Relaxed structures from a DFT study of one added water molecule (whole or as two hydroxyls) in amorphous In-Ga-Zn oxide (In:Ga:Zn = 1:2:1)

They can include metastable forms and reference structures, such as a clean host or a free molecule. Learned potentials proposed many of the starting structures, and made any amorphous part.

A periodic cell (Ga36H2In18O100Zn18), relaxed in r2SCAN:
174
Lattice="13.0226 0 0 0 13.0226 0 0 0 13.0226" pbc="T T T"
O 7.349 6.354 0.048
O 11.036 12.924 0.124
Zn 7.03 1.582 0.297
O 0.894 12.152 0.254
O 6.411 9.17 0.414
O 2.134 6.606 0.46
Ga 5.913 7.392 0.489
Zn 9.02 6.915 0.735
O 4.051 11.129 0.73
O 10.874 2.878 0.9
O 7.285 3.573 0.928
O 5.989 0.005 1.075
Ga 10.909 9.206 1.073
Zn 2.209 11.028 1.156
O 1.404 9.319 1.395
O 8.618 1.197 1.528
O 9.904 5.39 1.65
O 11.944 7.701 1.591
In 12.357 12.202 1.636
O 4.515 2.446 1.713
O 9.28 8.576 1.731
In 5.91 10.847 1.768
In 5.502 4.45 2.01
In 9.099 3.21 2.086
O 5.484 6.638 2.118
In 1.62 5.56 2.171
O 11.617 10.427 2.202
O 8.039 11.357 2.193
Zn 12.426 2.905 2.336
Ga 11.479 6.093 2.347
O 12.769 4.805 2.432
Zn 5.033 0.67 2.68
O 1.354 2.314 2.667
O 3.297 4.607 2.752
Zn 0.282 8.57 2.769
Ga 8.207 0.054 2.872
Ga 8.437 9.682 2.941
O 12.255 0.856 2.974
Ga 3.119 2.791 2.954
O 6.675 9.227 3.14
O 1.058 11.912 3.1
Ga 1.12 0.74 3.617
O 10.703 3.043 3.603
O 1.177 6.989 3.585
Ga 5.596 7.827 3.566
O 5.107 11.729 3.567
O 6.768 0.788 3.825
O 3.456 1.175 3.842
O 8.096 3.922 3.824
O 4.015 8.74 3.8
O 5.311 3.703 3.991
O 9.623 0.051 4.107
O 11.136 6.436 4.198
Ga 10.956 1.324 4.261
Zn 3.715 10.632 4.352
O 12.588 9.12 4.542
O 9.462 9.746 4.451
Ga 0.327 10.836 4.503
Zn 10.771 8.39 4.638
In 9.729 4.834 4.73
O 5.919 6.657 4.928
In 2.628 7.724 4.93
In 6.833 2.662 4.999
O 1.956 10.164 5.139
Ga 5.966 12.437 5.128
Ga 4.949 5.09 5.157
Zn 12.939 6.001 5.223
O 1.229 0.746 5.447
O 0.634 4.187 5.471
In 9.748 11.523 5.495
O 3.283 5.643 5.604
O 12.101 11.678 5.565
O 7.493 11.653 5.801
In 3.308 0.848 5.943
O 11.619 1.318 5.949
O 8.936 6.343 6.016
O 4.044 11.867 6.008
O 5.615 0.994 6.188
Zn 12.239 3.156 6.276
O 10.372 3.761 6.318
O 1.104 7.22 6.258
Ga 2.21 4.301 6.363
O 6.037 4.406 6.531
Zn 7.088 6.223 6.484
Ga 12.852 0.032 6.644
O 8.045 2.067 6.577
Zn 12.869 8.685 6.585
O 3.308 2.834 6.664
O 3.563 8.563 6.756
O 10.893 8.645 6.825
O 11.879 6.057 7.061
In 2.615 10.599 7.145
Ga 10.267 6.84 7.193
Ga 6.943 0.969 7.603
Ga 9.413 2.904 7.553
Zn 7.244 10.859 7.569
O 10.084 11.48 7.563
O 1.353 12.326 7.573
Zn 4.92 3.3 7.721
O 6.454 7.392 7.909
Ga 4.998 8.473 7.908
O 1.043 9.283 8.026
O 1.995 5.056 8.088
In 2.173 7.287 8.055
O 8.345 9.393 8.138
O 5.438 10.253 8.146
O 12.403 3.266 8.177
Ga 10.137 9.714 8.19
O 12.126 0.26 8.478
O 7.339 12.523 8.581
O 9.423 1.453 8.729
O 6.065 2.066 8.766
In 12.724 5.206 8.79
O 9.491 7.042 8.84
Ga 10.327 12.891 8.791
O 9.12 4.056 8.975
Ga 7.813 7.855 9.11
O 3.877 7.787 9.232
O 2.916 11.09 9.24
Ga 1.307 12.123 9.408
O 4.122 3.531 9.592
O 0.749 6.929 9.612
Ga 4.686 11.048 9.64
In 12.703 1.96 9.692
Ga 2.503 4.268 9.72
H 7.023 5.542 9.814
O 10.994 9.379 9.814
Ga 9.425 5.537 10.06
In 0.546 8.991 10.09
O 7.56 6.236 10.224
O 0.885 3.687 10.338
O 11.3 5.677 10.253
O 1.199 0.634 10.448
Ga 5.542 2.671 10.409
O 0.293 11 10.44
Zn 7.099 12.8 10.447
In 8.961 2.615 10.54
O 10.075 12.153 10.455
O 5.133 12.546 10.549
H 1.926 6.331 10.595
O 2.754 5.794 10.783
O 8.073 8.817 10.787
O 6.978 3.681 10.851
O 5.201 9.689 10.855
O 11.028 2.154 10.991
Ga 3.953 8.314 10.985
Zn 11.564 11.134 11.01
Ga 9.869 8.871 11.221
O 2.295 8.875 11.453
O 8.107 1.026 11.659
Ga 11.923 6.654 11.699
O 9.179 4.511 11.754
Ga 6.82 9.758 11.752
O 7.405 11.46 11.937
O 5.301 1.872 12.043
O 12.832 8.222 11.971
O 10.196 7.323 12.153
Ga 1.32 0.624 12.32
Zn 0.684 3.856 12.294
O 4.578 7.18 12.272
Ga 7.249 4.657 12.373
In 9.211 12.299 12.428
Ga 3.458 5.622 12.542
O 10.405 10.165 12.493
In 4.605 12.763 12.536
Ga 11.4 1.641 12.696
O 12.453 5.253 12.742
O 2.998 1.035 12.832
O 0.184 1.988 12.8
O 2.527 3.951 12.867
Zn 10.689 4.532 12.917
O 5.006 4.585 12.935
Ga 3.9 2.721 12.997
Ga 1.422 8.239 12.964

A periodic cell (Ga36H2In18O100Zn18), relaxed in HSE06:
174
Lattice="13.0226 0 0 0 13.0226 0 0 0 13.0226" pbc="T T T"
O 7.349 6.359 0.052
O 11.005 12.942 0.153
Zn 7.051 1.583 0.3
O 0.889 12.166 0.262
O 6.387 9.179 0.411
O 2.141 6.588 0.468
Ga 5.912 7.393 0.491
Zn 9.02 6.917 0.749
O 4.058 11.153 0.743
O 10.867 2.881 0.906
O 7.291 3.59 0.936
O 5.994 0.007 1.07
Ga 10.892 9.202 1.062
Zn 2.207 11.011 1.115
O 1.411 9.306 1.377
O 8.603 1.235 1.571
O 11.925 7.703 1.594
In 12.347 12.193 1.626
O 4.499 2.442 1.698
O 9.914 5.394 1.655
O 9.264 8.594 1.726
In 5.905 10.855 1.782
In 5.48 4.448 1.994
In 9.102 3.225 2.102
O 5.474 6.639 2.115
In 1.637 5.582 2.197
O 11.621 10.419 2.169
O 8.014 11.366 2.233
Zn 12.419 2.921 2.347
O 12.79 4.821 2.409
Ga 11.486 6.093 2.355
Zn 5.053 0.683 2.684
O 1.335 2.275 2.683
O 3.279 4.574 2.745
Zn 0.27 8.581 2.755
Ga 8.21 0.064 2.883
Ga 3.093 2.762 2.927
Ga 8.425 9.687 2.948
O 12.227 0.836 2.966
O 6.667 9.221 3.128
O 1.022 11.905 3.11
Ga 1.054 0.719 3.63
O 10.721 3.049 3.606
O 1.193 7.015 3.58
Ga 5.59 7.827 3.562
O 5.117 11.731 3.582
O 6.776 0.8 3.839
O 4.017 8.738 3.823
O 3.505 1.204 3.851
O 8.137 3.911 3.852
O 5.36 3.741 3.969
O 9.613 0.061 4.132
O 11.138 6.426 4.202
Ga 10.949 1.328 4.259
O 9.461 9.752 4.448
Zn 3.73 10.629 4.385
O 12.589 9.126 4.542
Ga 0.324 10.838 4.52
Zn 10.776 8.4 4.647
In 9.744 4.833 4.752
O 5.92 6.667 4.925
In 2.625 7.733 4.937
In 6.84 2.677 4.995
Ga 4.958 5.099 5.146
Ga 5.986 12.451 5.12
Zn 12.935 5.999 5.247
O 1.949 10.166 5.155
O 1.248 0.711 5.445
O 0.635 4.191 5.485
In 9.732 11.522 5.492
O 3.285 5.636 5.579
O 12.093 11.676 5.572
O 7.492 11.646 5.8
In 3.321 0.854 5.917
O 11.656 1.324 5.923
O 8.944 6.334 6.025
O 4.021 11.874 6.023
O 5.615 0.985 6.187
Zn 12.239 3.156 6.301
O 10.363 3.744 6.327
O 1.107 7.223 6.257
Ga 2.219 4.302 6.356
O 6.025 4.409 6.523
Zn 7.085 6.237 6.479
Ga 12.851 0.024 6.643
O 8.015 2.087 6.592
Zn 12.875 8.689 6.596
O 3.299 2.825 6.662
O 3.56 8.561 6.761
O 10.893 8.644 6.832
O 11.874 6.06 7.075
In 2.605 10.606 7.149
Ga 10.266 6.845 7.201
Ga 6.919 0.978 7.608
Ga 9.388 2.909 7.559
Zn 7.23 10.867 7.576
O 10.074 11.483 7.552
O 1.321 12.296 7.584
Zn 4.909 3.304 7.72
O 6.449 7.399 7.912
Ga 4.993 8.475 7.909
In 2.183 7.278 8.042
O 1.063 9.267 8.036
O 2.013 5.06 8.078
O 8.333 9.396 8.142
O 12.414 3.284 8.197
Ga 10.118 9.717 8.182
O 5.429 10.25 8.156
O 12.118 0.29 8.46
O 7.327 12.537 8.579
O 9.422 1.459 8.729
O 6.043 2.064 8.774
In 12.726 5.217 8.795
O 9.475 7.037 8.835
Ga 10.331 12.903 8.768
O 9.117 4.048 8.987
Ga 7.806 7.854 9.11
O 3.874 7.783 9.226
O 2.917 11.102 9.235
Ga 1.304 12.116 9.412
O 4.129 3.552 9.594
O 0.772 6.92 9.598
In 12.695 1.966 9.692
Ga 2.507 4.276 9.713
Ga 4.678 11.036 9.652
H 7.026 5.533 9.838
O 10.952 9.375 9.807
Ga 9.422 5.534 10.053
In 0.622 8.974 10.097
O 11.295 5.708 10.235
O 7.568 6.231 10.222
O 0.899 3.677 10.325
O 1.165 0.621 10.449
Ga 5.546 2.697 10.41
O 0.306 10.967 10.425
O 10.118 12.16 10.429
Zn 7.085 12.803 10.45
In 8.974 2.614 10.545
H 1.937 6.331 10.585
O 5.134 12.514 10.581
O 2.757 5.795 10.78
O 8.057 8.803 10.791
O 6.99 3.684 10.864
O 5.204 9.673 10.851
O 11.03 2.148 10.999
Ga 3.973 8.29 10.98
Zn 11.564 11.066 10.956
Ga 9.848 8.86 11.217
O 2.323 8.86 11.465
O 8.127 1.024 11.654
O 9.188 4.513 11.749
Ga 11.918 6.657 11.695
Ga 6.816 9.761 11.756
O 12.863 8.2 11.948
O 7.447 11.445 11.912
O 5.304 1.877 12.031
O 10.207 7.337 12.17
Ga 1.313 0.629 12.317
Zn 0.688 3.853 12.28
O 4.582 7.166 12.274
Ga 7.274 4.66 12.382
In 9.247 12.288 12.357
Ga 3.457 5.611 12.538
O 10.404 10.155 12.475
In 4.605 12.776 12.548
Ga 11.396 1.645 12.708
O 12.448 5.248 12.711
O 2.999 1.035 12.795
O 0.178 1.986 12.797
O 2.537 3.939 12.832
Zn 10.69 4.535 12.929
O 5 4.583 12.942
Ga 3.904 2.718 12.981
Ga 1.434 8.215 12.962

A periodic cell (Ga36H2In18O100Zn18), relaxed in r2SCAN:
174
Lattice="13.0226 0 0 0 13.0226 0 0 0 13.0226" pbc="T T T"
O 11.028 12.943 0.151
Zn 7.059 1.579 0.301
O 0.908 12.148 0.26
O 2.077 6.513 0.423
O 6.532 9.201 0.455
Ga 5.999 7.434 0.575
Zn 9.028 6.902 0.694
O 4.096 11.114 0.698
O 10.899 2.895 0.892
O 7.326 3.589 0.949
O 6.008 0.011 1.043
Ga 10.917 9.191 1.033
Zn 2.245 10.98 1.057
O 1.473 9.284 1.385
O 8.624 1.235 1.532
O 9.903 5.399 1.63
O 11.947 7.693 1.567
O 4.535 2.434 1.737
O 9.294 8.567 1.719
In 12.385 12.234 1.664
In 5.94 10.852 1.771
In 9.131 3.233 2.098
In 5.54 4.448 2.078
O 11.703 10.396 2.134
In 1.618 5.577 2.201
O 5.723 6.621 2.206
O 8.074 11.379 2.172
Zn 12.449 2.914 2.347
Ga 11.476 6.103 2.345
O 12.765 4.814 2.446
Zn 5.018 0.659 2.673
O 1.386 2.348 2.698
O 3.325 4.625 2.712
Zn 0.247 8.634 2.733
Ga 8.214 0.076 2.86
Ga 8.472 9.7 2.923
O 12.285 0.905 2.986
Ga 3.153 2.812 3.004
O 1.052 11.959 3.138
O 6.714 9.266 3.177
O 5.117 11.757 3.533
O 10.702 3.077 3.617
O 1.152 7.041 3.552
Ga 5.663 7.853 3.633
Ga 1.196 0.773 3.675
O 4.059 8.749 3.739
O 6.763 0.809 3.801
O 8.096 3.96 3.83
O 3.442 1.18 3.893
O 5.305 3.733 4.037
O 9.63 0.094 4.091
O 11.121 6.45 4.198
Ga 10.975 1.354 4.261
Zn 3.738 10.648 4.318
O 9.495 9.778 4.438
Ga 0.329 10.851 4.514
O 12.577 9.14 4.562
Zn 10.768 8.395 4.668
In 9.727 4.857 4.76
In 2.616 7.794 4.867
In 6.847 2.665 4.984
O 5.954 6.722 5.034
O 1.979 10.164 5.081
Ga 5.947 12.469 5.125
Ga 4.976 5.144 5.196
Zn 12.917 6.037 5.217
O 1.253 0.813 5.52
O 0.648 4.249 5.505
O 3.301 5.734 5.544
In 9.761 11.567 5.47
O 12.075 11.739 5.503
O 7.5 11.685 5.757
O 11.607 1.358 5.964
O 4.093 11.887 5.982
In 3.342 0.899 6.071
O 8.952 6.367 6.082
O 5.669 1.047 6.191
O 1.11 7.237 6.21
Zn 12.29 3.17 6.302
O 10.431 3.822 6.345
Ga 2.257 4.391 6.337
O 8.103 2.111 6.546
O 3.421 2.981 6.515
Ga 12.843 0.056 6.633
O 6.078 4.455 6.554
Zn 7.123 6.186 6.579
Zn 12.854 8.66 6.616
O 3.625 8.62 6.656
O 10.869 8.636 6.883
O 11.876 6.117 7.11
In 2.628 10.596 7.102
Ga 10.247 6.838 7.299
Ga 9.477 2.907 7.538
Zn 7.191 10.953 7.521
O 10.154 11.574 7.542
O 1.226 12.162 7.52
Ga 7.001 1.042 7.598
Zn 4.964 3.336 7.697
Ga 5.02 8.475 7.836
In 2.186 7.315 7.995
O 6.468 7.361 8.034
O 1.079 9.289 7.979
O 8.392 9.513 8.043
O 2.104 5.116 8.081
O 12.439 3.311 8.207
Ga 10.19 9.834 8.162
O 5.499 10.218 8.194
O 3.374 0.886 8.405
O 12.184 0.355 8.49
O 7.347 12.576 8.554
O 9.421 1.469 8.723
H 3.433 1.772 8.835
O 6.172 2.164 8.782
In 12.873 5.247 8.768
Ga 10.405 12.96 8.81
H 3.952 0.316 8.943
O 9.246 6.894 8.94
O 9.144 4.048 8.97
Ga 7.824 8.088 9.005
O 3.855 7.872 9.119
O 2.904 11.084 9.203
Ga 1.276 12.132 9.354
O 4.002 3.337 9.535
O 0.774 6.988 9.527
In 12.786 2.046 9.741
Ga 4.622 10.827 9.727
Ga 2.633 4.535 9.814
O 10.899 9.368 9.798
Ga 9.656 5.425 10.058
In 0.732 8.991 10.093
O 11.43 5.783 10.192
O 0.991 3.841 10.333
O 1.196 0.62 10.448
Ga 5.557 2.781 10.396
O 0.302 10.976 10.404
O 10.144 12.169 10.442
Zn 7.057 12.776 10.411
In 8.93 2.62 10.54
O 5.084 12.43 10.504
O 6.968 3.825 10.842
O 3.289 5.912 10.796
O 8.01 8.675 10.777
Ga 3.908 7.922 10.946
O 5.179 9.462 10.86
O 11.029 2.188 10.982
Zn 11.575 11.042 10.98
Ga 9.83 8.826 11.209
O 2.396 8.84 11.46
O 8.088 1.013 11.632
O 9.215 4.576 11.683
Ga 12.015 6.695 11.702
Ga 6.768 9.71 11.739
O 7.44 11.398 11.818
O 5.324 1.892 12.002
O 12.889 8.269 11.967
O 10.253 7.322 12.154
Ga 1.331 0.611 12.312
Zn 0.745 3.907 12.288
Ga 7.069 4.67 12.445
In 9.233 12.274 12.376
O 4.544 7.263 12.548
O 10.362 10.148 12.461
In 4.638 12.74 12.504
Ga 3.531 5.603 12.592
Ga 11.415 1.651 12.685
O 0.209 2.008 12.734
O 12.457 5.252 12.723
O 3.023 0.989 12.83
O 2.615 3.92 12.813
Zn 10.696 4.544 12.904
O 7.377 6.436 12.872
Ga 3.916 2.653 13.015
O 5.115 4.605 13.009
Ga 1.496 8.2 12.951

A periodic cell (Ga36H2In18O100Zn18), relaxed in HSE06:
174
Lattice="13.0226 0 0 0 13.0226 0 0 0 13.0226" pbc="T T T"
O 11.007 12.956 0.159
Zn 7.077 1.579 0.309
O 0.901 12.159 0.265
O 2.103 6.51 0.437
O 6.503 9.212 0.449
Ga 5.994 7.438 0.576
Zn 9.034 6.9 0.708
O 4.099 11.135 0.718
O 10.891 2.893 0.894
O 6.011 0.014 1.041
O 7.322 3.603 0.966
Ga 10.902 9.193 1.037
Zn 2.241 10.972 1.036
O 1.468 9.277 1.361
O 8.614 1.264 1.574
O 9.918 5.399 1.637
O 11.927 7.697 1.579
In 12.372 12.225 1.65
O 4.512 2.432 1.721
O 9.278 8.584 1.715
In 5.937 10.859 1.784
In 9.133 3.246 2.112
In 5.504 4.448 2.069
O 11.69 10.402 2.12
In 1.64 5.598 2.218
O 5.685 6.626 2.199
O 8.05 11.386 2.216
Zn 12.439 2.928 2.356
O 12.792 4.83 2.423
Ga 11.486 6.1 2.355
Zn 5.034 0.669 2.683
O 1.361 2.305 2.706
O 3.303 4.588 2.723
Zn 0.25 8.63 2.721
Ga 8.213 0.084 2.877
Ga 8.46 9.702 2.933
O 12.259 0.878 2.978
Ga 3.12 2.779 2.978
O 1.022 11.947 3.139
O 6.706 9.256 3.163
O 1.18 7.062 3.547
O 5.127 11.757 3.545
O 10.725 3.078 3.614
Ga 5.653 7.853 3.627
Ga 1.125 0.748 3.681
O 6.766 0.818 3.817
O 4.056 8.751 3.762
O 3.483 1.202 3.898
O 8.143 3.944 3.86
O 5.359 3.771 4.025
O 9.619 0.103 4.118
O 11.126 6.438 4.204
Ga 10.969 1.355 4.258
Zn 3.748 10.648 4.344
O 9.491 9.779 4.441
Ga 0.323 10.851 4.523
O 12.58 9.142 4.559
Zn 10.776 8.402 4.678
In 9.743 4.857 4.783
In 2.618 7.801 4.879
In 6.856 2.672 4.979
O 5.961 6.733 5.027
O 1.972 10.173 5.096
Ga 5.951 12.474 5.127
Ga 4.989 5.155 5.193
Zn 12.913 6.03 5.25
O 1.271 0.773 5.512
O 0.655 4.25 5.518
O 3.31 5.739 5.529
In 9.746 11.564 5.467
O 12.067 11.731 5.51
O 7.495 11.68 5.76
O 11.648 1.36 5.935
In 3.352 0.915 6.041
O 4.083 11.899 5.988
O 8.965 6.36 6.093
O 5.667 1.044 6.19
O 1.114 7.244 6.212
Zn 12.289 3.171 6.322
O 10.419 3.794 6.349
Ga 2.27 4.399 6.329
O 3.428 2.989 6.502
Ga 12.845 0.046 6.629
O 8.075 2.124 6.561
O 6.074 4.474 6.556
Zn 7.124 6.206 6.574
Zn 12.87 8.675 6.626
O 3.624 8.63 6.664
O 10.878 8.633 6.896
O 11.869 6.104 7.12
In 2.625 10.607 7.104
Ga 10.251 6.842 7.31
Ga 9.447 2.912 7.547
Zn 7.19 10.961 7.533
O 10.141 11.572 7.531
O 1.199 12.135 7.53
Ga 6.974 1.049 7.602
Zn 4.963 3.354 7.697
Ga 5.019 8.486 7.841
In 2.198 7.311 7.986
O 6.468 7.378 8.033
O 1.106 9.282 7.992
O 2.119 5.121 8.072
O 8.387 9.511 8.051
O 12.455 3.323 8.221
Ga 10.178 9.835 8.156
O 5.495 10.224 8.2
O 3.336 0.918 8.378
O 12.175 0.374 8.467
O 7.336 12.591 8.556
O 9.425 1.475 8.728
H 3.439 1.787 8.823
O 6.162 2.174 8.785
In 12.88 5.25 8.771
Ga 10.406 12.968 8.787
H 3.853 0.296 8.908
O 9.24 6.886 8.939
O 9.137 4.043 8.981
Ga 7.825 8.085 9.009
O 3.859 7.86 9.113
O 2.925 11.126 9.19
Ga 1.267 12.118 9.356
O 4.006 3.344 9.536
O 0.787 6.984 9.499
In 12.778 2.044 9.733
Ga 4.627 10.831 9.735
Ga 2.635 4.535 9.804
O 10.867 9.362 9.793
Ga 9.663 5.421 10.056
In 0.773 8.968 10.094
O 11.43 5.805 10.175
O 0.999 3.834 10.321
O 1.158 0.604 10.445
Ga 5.561 2.794 10.398
O 0.317 10.94 10.395
O 10.188 12.168 10.417
Zn 7.051 12.777 10.419
In 8.943 2.624 10.548
O 5.098 12.405 10.55
O 3.284 5.909 10.79
O 8.002 8.659 10.782
O 5.188 9.457 10.849
O 6.975 3.821 10.865
Ga 3.923 7.913 10.936
Zn 11.582 10.991 10.95
O 11.035 2.181 10.985
Ga 9.817 8.817 11.212
O 2.414 8.826 11.459
O 8.11 1.014 11.632
O 9.232 4.573 11.672
Ga 12.007 6.691 11.698
Ga 6.769 9.711 11.739
O 7.489 11.377 11.794
O 12.916 8.24 11.947
O 5.321 1.899 11.995
O 10.258 7.325 12.16
Ga 1.321 0.61 12.305
Zn 0.753 3.902 12.272
In 9.267 12.271 12.311
Ga 7.056 4.671 12.463
O 4.564 7.246 12.523
O 10.373 10.136 12.451
In 4.635 12.747 12.524
Ga 3.535 5.598 12.578
Ga 11.415 1.655 12.69
O 0.206 2.006 12.731
O 12.457 5.246 12.699
O 3.019 0.986 12.792
O 2.625 3.917 12.793
Zn 10.699 4.543 12.913
O 7.376 6.432 12.898
Ga 1.508 8.182 12.942
Ga 3.911 2.644 12.999
O 5.114 4.61 13.013
